Relaxed structures: P2/c ScNbO4(010) on R3m InGaZnO4(11-20)

4 cells of ScNbO4(010) on 2 of InGaZnO4(11-20), with [100] along [2-201]; the film is strained by +3.0% and −2.7% in the plane and +0.6% along its normal. The learned potential PET-MAD placed the film on the substrate, for up to three pairs of terminations. DFT then relaxed up to 6 Å on each side of the interface, with the rest of the substrate held and the rest of the film rigid, and the same atoms of each slab alone.

The interface (22 Ga, 22 In, 32 Nb, 216 O, 32 Sc and 22 Zn atoms), relaxed in r2SCAN+rVV10:
346
Lattice="-3.822 8.5737 0 -11.4659 0 0 0 0 53.76" pbc="T T F"
O -13.31 4.18 6.912
O -7.577 4.18 6.912
O -13.363 7.833 6.941
O -7.63 7.833 6.941
O -11.153 2.14 7.022
O -5.42 2.14 7.022
O -9.683 5.733 7.054
O -3.95 5.733 7.054
In -9.531 3.436 7.169
In -3.798 3.436 7.169
Ga -13.57 6.018 7.183
Ga -7.837 6.018 7.183
Zn -11.1 0.28 7.281
Zn -5.367 0.28 7.281
O -8.553 2 8.582
O -2.82 2 8.582
In -12.398 3.05 8.583
In -6.665 3.05 8.583
O -10.439 8.067 8.55
O -4.706 8.067 8.55
Zn -12.371 8.566 8.564
Zn -6.638 8.566 8.564
O -12.428 6.097 8.727
Ga -10.542 6.088 8.664
O -6.695 6.097 8.727
Ga -4.809 6.088 8.664
O -10.586 4.138 8.896
O -4.853 4.138 8.896
O -11.488 1.94 10.312
O -5.755 1.94 10.312
In -9.554 2.963 10.339
In -3.821 2.963 10.339
O -7.678 4.095 10.306
O -1.945 4.095 10.306
Ga -13.383 6.053 10.343
Ga -7.65 6.053 10.343
O -9.55 6.177 10.321
O -3.817 6.177 10.321
O -13.33 8.072 10.276
O -7.597 8.072 10.276
Zn -15.267 8.552 10.332
Zn -9.534 8.552 10.332
Zn -8.599 0.006 11.969
Zn -2.866 0.006 11.969
O -8.599 1.974 11.969
O -2.866 1.974 11.969
In -12.421 3.033 11.969
In -6.688 3.033 11.969
O -10.51 4.107 11.969
O -4.777 4.107 11.969
O -12.421 6.074 11.969
Ga -10.51 6.055 11.969
O -6.688 6.074 11.969
Ga -4.777 6.055 11.969
O -10.51 8.024 11.969
O -4.777 8.024 11.969
Zn -11.466 0.006 13.623
Zn -5.733 0.006 13.623
O -11.466 1.974 13.623
O -5.733 1.974 13.623
In -9.555 3.033 13.623
In -3.822 3.033 13.623
O -7.644 4.107 13.623
O -1.911 4.107 13.623
Ga -13.377 6.055 13.623
O -9.555 6.074 13.623
Ga -7.644 6.055 13.623
O -3.822 6.074 13.623
O -13.377 8.024 13.623
O -7.644 8.024 13.623
Zn -8.599 0.006 15.278
Zn -2.866 0.006 15.278
O -8.599 1.974 15.278
O -2.866 1.974 15.278
In -12.421 3.033 15.278
In -6.688 3.033 15.278
O -10.51 4.107 15.278
O -4.777 4.107 15.278
O -12.421 6.074 15.278
Ga -10.51 6.055 15.278
O -6.688 6.074 15.278
Ga -4.777 6.055 15.278
O -10.51 8.024 15.278
O -4.777 8.024 15.278
Zn -11.466 0.006 16.933
Zn -5.733 0.006 16.933
O -11.466 1.974 16.933
O -5.733 1.974 16.933
In -9.555 3.033 16.933
In -3.822 3.033 16.933
O -7.644 4.107 16.933
O -1.911 4.107 16.933
Ga -13.377 6.055 16.933
O -9.555 6.074 16.933
Ga -7.644 6.055 16.933
O -3.822 6.074 16.933
O -13.377 8.024 16.933
O -7.644 8.024 16.933
Zn -8.599 0.006 18.588
Zn -2.866 0.006 18.588
O -8.599 1.974 18.588
O -2.866 1.974 18.588
In -12.421 3.033 18.588
In -6.688 3.033 18.588
O -10.51 4.107 18.588
O -4.777 4.107 18.588
O -12.421 6.074 18.588
Ga -10.51 6.055 18.588
O -6.688 6.074 18.588
Ga -4.777 6.055 18.588
O -10.51 8.024 18.588
O -4.777 8.024 18.588
Zn -5.674 0.048 20.142
O -9.467 6.17 20.131
O -11.498 1.937 20.245
In -9.536 2.943 20.236
Ga -7.585 6.036 20.209
Ga -13.39 6.081 20.223
O -3.804 6.097 20.212
Zn -3.821 8.562 20.249
O -5.74 1.989 20.298
In -3.817 3.019 20.262
O -7.654 4.072 20.286
O -1.924 4.107 20.275
O -13.364 8.11 20.281
O -7.581 8.085 20.292
O -10.565 4.11 21.615
Ga -10.524 6.113 21.669
O -4.866 4.062 21.845
O -6.542 6.045 21.752
O -12.352 6.197 21.756
O -10.559 8.136 21.809
Zn -2.731 0.077 21.939
Ga -4.614 6.008 21.945
In -12.369 3.067 21.967
O -4.698 7.96 21.985
Zn -8.672 0.1 22.051
O -8.601 2.122 22.145
O -2.82 2.094 22.055
In -6.695 3.067 22.081
Zn -5.434 0.217 22.977
O -9.541 5.832 23.133
O -3.305 5.497 23.223
Ga -7.755 6.111 23.166
O -7.647 7.903 23.417
Zn -11.482 0.16 23.544
In -9.634 3.636 23.492
Ga -12.986 6.052 23.525
O -11.514 2.045 23.639
In -3.786 3.384 23.565
O -5.4 1.968 23.74
O -13.495 7.92 23.664
O -12.233 4.406 23.83
O -7.451 4.374 23.816
O -11.911 6.773 25.262
O -4.413 7.925 25.29
O -9.83 2.929 25.434
O -2.738 3.391 25.387
O -5.128 4.787 25.358
O -3.239 0.771 25.507
O -7.379 1.299 25.484
Sc -12.054 3.143 25.492
O -9.135 5.607 25.58
Sc -5.296 1.098 25.796
Sc -13.848 7.52 25.779
Sc -7.119 5.143 25.869
Nb -10.546 6.296 26.497
Nb -5.773 8.56 26.498
Nb -8.599 2.055 26.585
Nb -3.899 4.272 26.646
O -9.703 0.462 26.947
O -0.845 1.603 26.898
O -11.639 4.656 26.914
O -2.794 5.859 26.869
O -6.814 6.877 26.867
O -9.496 7.986 26.865
O -4.962 2.569 27.044
O -7.545 3.677 27.056
O -11.868 6.901 28.128
O -3.237 0.464 28.199
O -7.314 1.517 28.248
O -9.931 2.603 28.226
O -2.56 3.681 28.191
O -5.204 4.78 28.188
O -9.259 5.829 28.224
O -4.439 7.969 28.161
Nb -8.161 7.429 28.536
Nb -11.046 1.027 28.576
Nb -12.892 5.264 28.551
Nb -6.248 3.104 28.657
Sc -2.895 2.06 29.424
Sc -9.58 4.217 29.427
Sc -4.81 6.396 29.425
Sc -11.508 8.465 29.432
O -9.782 0.2 29.724
O -11.673 4.503 29.747
O -14.17 6.08 29.694
O -6.913 6.633 29.709
O -9.399 8.238 29.712
O -0.824 1.8 29.75
O -4.964 2.364 29.795
O -7.5 3.931 29.785
O -3.191 0.724 31.087
O -7.381 1.272 31.089
O -9.879 2.867 31.087
O -2.604 3.416 31.089
O -5.102 5.011 31.087
O -9.293 5.559 31.089
O -11.79 7.154 31.087
O -4.515 7.703 31.089
Sc -5.287 0.995 31.409
Sc -11.976 3.139 31.409
Sc -7.198 5.282 31.409
Sc -13.886 7.426 31.409
Nb -8.632 2.069 32.25
Nb -3.855 4.212 32.25
Nb -10.543 6.356 32.25
Nb -5.766 8.499 32.25
O -9.708 0.454 32.647
O -4.931 2.598 32.647
O -11.619 4.741 32.647
O -6.842 6.885 32.647
O -0.863 1.542 32.65
O -7.551 3.685 32.65
O -2.774 5.828 32.65
O -9.462 7.972 32.65
O -3.253 0.47 33.88
O -7.32 1.526 33.882
O -9.941 2.613 33.88
O -2.543 3.669 33.882
O -5.164 4.757 33.88
O -9.231 5.812 33.882
O -11.852 6.9 33.88
O -4.454 7.956 33.882
Nb -11.021 0.999 34.28
Nb -6.243 3.142 34.28
Nb -12.932 5.285 34.28
Nb -8.154 7.429 34.28
Sc -2.9 2.07 35.122
Sc -9.588 4.213 35.122
Sc -4.811 6.357 35.122
Sc -11.499 8.5 35.122
O -9.771 0.2 35.44
O -0.803 1.795 35.443
O -4.994 2.344 35.44
O -7.491 3.938 35.443
O -11.682 4.487 35.44
O -2.713 6.082 35.443
O -6.905 6.63 35.44
O -9.402 8.225 35.443
O -3.191 0.724 36.792
O -7.381 1.272 36.794
O -9.879 2.867 36.792
O -2.604 3.416 36.794
O -5.102 5.011 36.792
O -9.293 5.559 36.794
O -11.79 7.154 36.792
O -4.515 7.703 36.794
Sc -5.287 0.995 37.113
Sc -11.976 3.139 37.113
Sc -7.198 5.282 37.113
Sc -13.886 7.426 37.113
Nb -8.632 2.069 37.955
Nb -3.855 4.212 37.955
Nb -10.543 6.356 37.955
Nb -5.766 8.499 37.955
O -9.708 0.454 38.352
O -0.863 1.542 38.355
O -4.931 2.598 38.352
O -7.551 3.685 38.355
O -11.619 4.741 38.352
O -2.774 5.828 38.355
O -6.842 6.885 38.352
O -9.462 7.972 38.355
O -3.253 0.47 39.585
O -7.32 1.526 39.587
O -9.941 2.613 39.585
O -2.543 3.669 39.587
O -5.164 4.757 39.585
O -9.231 5.812 39.587
O -11.852 6.9 39.585
O -4.454 7.956 39.587
Nb -11.021 0.999 39.985
Nb -6.243 3.142 39.985
Nb -12.932 5.285 39.985
Nb -8.154 7.429 39.985
Sc -2.9 2.07 40.827
Sc -9.588 4.213 40.827
Sc -4.811 6.357 40.827
Sc -11.499 8.5 40.827
O -9.771 0.2 41.145
O -0.803 1.795 41.147
O -4.994 2.344 41.145
O -7.491 3.938 41.147
O -11.682 4.487 41.145
O -2.713 6.082 41.147
O -6.905 6.63 41.145
O -9.402 8.225 41.147
O -3.207 0.713 42.47
O -7.368 1.282 42.471
O -9.896 2.857 42.47
O -2.591 3.425 42.471
O -5.118 5 42.47
O -9.279 5.569 42.471
O -11.806 7.144 42.47
O -4.502 7.712 42.471
Sc -5.287 0.995 42.83
Sc -11.975 3.138 42.83
Sc -7.198 5.282 42.83
Sc -13.886 7.425 42.83
Nb -8.632 2.068 43.608
Nb -3.855 4.211 43.608
Nb -10.543 6.355 43.608
Nb -5.766 8.498 43.608
O -9.671 0.462 44.059
O -0.909 1.538 44.062
O -4.894 2.605 44.059
O -7.598 3.681 44.062
O -11.582 4.748 44.059
O -2.82 5.824 44.062
O -6.804 6.892 44.059
O -9.509 7.968 44.062
O -3.318 0.486 45.252
O -7.266 1.514 45.254
O -10.007 2.629 45.252
O -2.489 3.657 45.254
O -5.229 4.773 45.252
O -9.177 5.801 45.254
O -11.918 6.916 45.252
O -4.399 7.944 45.254
Nb -11.025 1.002 45.775
Nb -6.247 3.145 45.775
Nb -12.936 5.288 45.775
Nb -8.159 7.432 45.775
Sc -2.904 2.071 46.295
Sc -9.592 4.214 46.295
Sc -4.815 6.358 46.295
Sc -11.503 8.501 46.295
O -9.641 0.385 46.847
O -4.863 2.529 46.847
O -11.552 4.672 46.847
O -6.774 6.816 46.847
O -0.941 1.615 46.851
O -7.629 3.758 46.851
O -2.852 5.902 46.851
O -9.54 8.045 46.851

The strained slab of P2/c ScNbO4(010) alone (32 Nb, 128 O and 32 Sc atoms), relaxed in r2SCAN+rVV10:
192
Lattice="-3.822 8.5737 0 -11.4659 0 0 0 0 34.56" pbc="T T F"
O -3.313 0.563 6.548
O -7.247 1.469 6.549
O -10.001 2.706 6.548
O -2.469 3.613 6.548
O -5.223 4.849 6.548
O -9.157 5.756 6.549
O -11.912 6.992 6.548
O -4.381 7.899 6.549
Sc -5.28 1.016 7.085
Sc -11.968 3.159 7.085
Sc -7.19 5.302 7.085
Sc -13.879 7.446 7.084
Nb -8.624 2.088 7.622
Nb -3.846 4.231 7.622
Nb -10.534 6.374 7.622
Nb -5.758 8.518 7.622
O -9.647 0.453 8.139
O -0.914 1.579 8.139
O -4.869 2.596 8.139
O -7.603 3.722 8.139
O -11.557 4.74 8.139
O -2.825 5.866 8.139
O -6.78 6.883 8.139
O -9.514 8.009 8.139
O -3.283 0.482 9.339
O -7.277 1.547 9.34
O -9.971 2.625 9.339
O -2.501 3.691 9.339
O -5.194 4.769 9.339
O -9.189 5.834 9.34
O -11.882 6.912 9.339
O -4.411 7.977 9.34
Nb -11.012 1.013 9.78
Nb -6.234 3.157 9.78
Nb -12.923 5.301 9.78
Nb -8.145 7.444 9.78
Sc -2.89 2.085 10.567
Sc -9.579 4.229 10.567
Sc -4.801 6.372 10.567
Sc -11.489 8.515 10.567
O -9.751 0.225 10.921
O -0.808 1.802 10.921
O -4.973 2.368 10.921
O -7.497 3.945 10.922
O -11.662 4.512 10.921
O -2.719 6.089 10.921
O -6.884 6.655 10.921
O -9.408 8.232 10.921
O -3.183 0.739 12.25
O -9.872 2.883 12.25
O -5.094 5.026 12.25
O -11.783 7.17 12.25
O -7.374 1.288 12.252
O -2.597 3.431 12.252
O -9.285 5.575 12.252
O -4.507 7.718 12.252
Sc -5.279 1.011 12.571
Sc -11.968 3.154 12.571
Sc -7.191 5.298 12.571
Sc -13.879 7.441 12.571
Nb -8.625 2.084 13.412
Nb -3.847 4.228 13.412
Nb -10.536 6.371 13.412
Nb -5.758 8.515 13.412
O -9.701 0.47 13.81
O -0.855 1.557 13.812
O -4.923 2.613 13.81
O -7.544 3.7 13.812
O -11.612 4.757 13.81
O -2.766 5.844 13.812
O -6.835 6.9 13.81
O -9.455 7.987 13.812
O -3.245 0.486 15.042
O -7.313 1.541 15.044
O -9.934 2.629 15.042
O -2.535 3.685 15.044
O -5.156 4.772 15.042
O -9.224 5.828 15.044
O -11.845 6.916 15.042
O -4.446 7.971 15.044
Nb -11.013 1.014 15.442
Nb -6.236 3.158 15.442
Nb -12.924 5.301 15.442
Nb -8.147 7.444 15.442
Sc -2.892 2.086 16.284
Sc -9.581 4.229 16.284
Sc -4.803 6.372 16.284
Sc -11.492 8.516 16.284
O -9.764 0.216 16.602
O -12.261 1.81 16.605
O -4.986 2.359 16.602
O -7.484 3.954 16.605
O -11.675 4.503 16.602
O -14.172 6.097 16.605
O -6.897 6.646 16.602
O -9.395 8.241 16.605
O -3.183 0.739 17.955
O -7.374 1.288 17.957
O -9.872 2.883 17.955
O -2.597 3.431 17.957
O -5.094 5.026 17.955
O -9.285 5.575 17.957
O -11.783 7.17 17.955
O -4.507 7.718 17.957
Sc -5.279 1.011 18.276
Sc -11.968 3.154 18.276
Sc -7.191 5.298 18.276
Sc -13.879 7.441 18.276
Nb -8.625 2.084 19.117
Nb -3.847 4.228 19.117
Nb -10.536 6.371 19.117
Nb -5.758 8.515 19.117
O -9.701 0.47 19.514
O -0.855 1.557 19.517
O -4.923 2.613 19.514
O -7.544 3.7 19.517
O -11.612 4.757 19.514
O -2.766 5.844 19.517
O -6.835 6.9 19.514
O -9.455 7.987 19.517
O -3.245 0.486 20.747
O -7.313 1.541 20.749
O -9.934 2.629 20.747
O -2.535 3.685 20.749
O -5.156 4.772 20.747
O -9.224 5.828 20.749
O -11.845 6.916 20.747
O -4.446 7.971 20.749
Nb -11.013 1.014 21.147
Nb -6.236 3.158 21.147
Nb -12.924 5.301 21.147
Nb -8.147 7.444 21.147
Sc -2.892 2.086 21.989
Sc -9.581 4.229 21.989
Sc -4.803 6.372 21.989
Sc -11.492 8.516 21.989
O -9.764 0.216 22.307
O -12.261 1.81 22.31
O -4.986 2.359 22.307
O -7.484 3.954 22.31
O -11.675 4.503 22.307
O -14.172 6.097 22.31
O -6.897 6.646 22.307
O -9.395 8.241 22.31
O -3.2 0.729 23.632
O -7.361 1.297 23.634
O -9.888 2.872 23.632
O -2.583 3.441 23.634
O -5.111 5.016 23.632
O -9.272 5.584 23.634
O -11.799 7.159 23.632
O -4.494 7.728 23.634
Sc -5.279 1.01 23.993
Sc -11.968 3.154 23.993
Sc -7.19 5.297 23.993
Sc -13.879 7.441 23.993
Nb -8.625 2.083 24.77
Nb -3.847 4.227 24.77
Nb -10.536 6.37 24.77
Nb -5.758 8.514 24.77
O -9.664 0.477 25.222
O -0.902 1.553 25.225
O -4.886 2.621 25.222
O -7.59 3.696 25.225
O -11.575 4.764 25.222
O -2.813 5.84 25.225
O -6.797 6.907 25.222
O -9.501 7.983 25.225
O -3.311 0.501 26.415
O -7.259 1.53 26.417
O -9.999 2.645 26.415
O -2.481 3.673 26.417
O -5.222 4.788 26.415
O -9.169 5.816 26.417
O -11.91 6.932 26.415
O -4.392 7.96 26.417
Nb -11.018 1.017 26.937
Nb -6.24 3.161 26.937
Nb -12.928 5.304 26.937
Nb -8.151 7.447 26.937
Sc -2.896 2.086 27.458
Sc -9.585 4.23 27.458
Sc -4.807 6.373 27.458
Sc -11.496 8.517 27.458
O -9.633 0.401 28.01
O -0.933 1.631 28.013
O -4.856 2.544 28.01
O -7.622 3.774 28.013
O -11.544 4.688 28.01
O -2.844 5.917 28.013
O -6.767 6.831 28.01
O -9.533 8.061 28.013
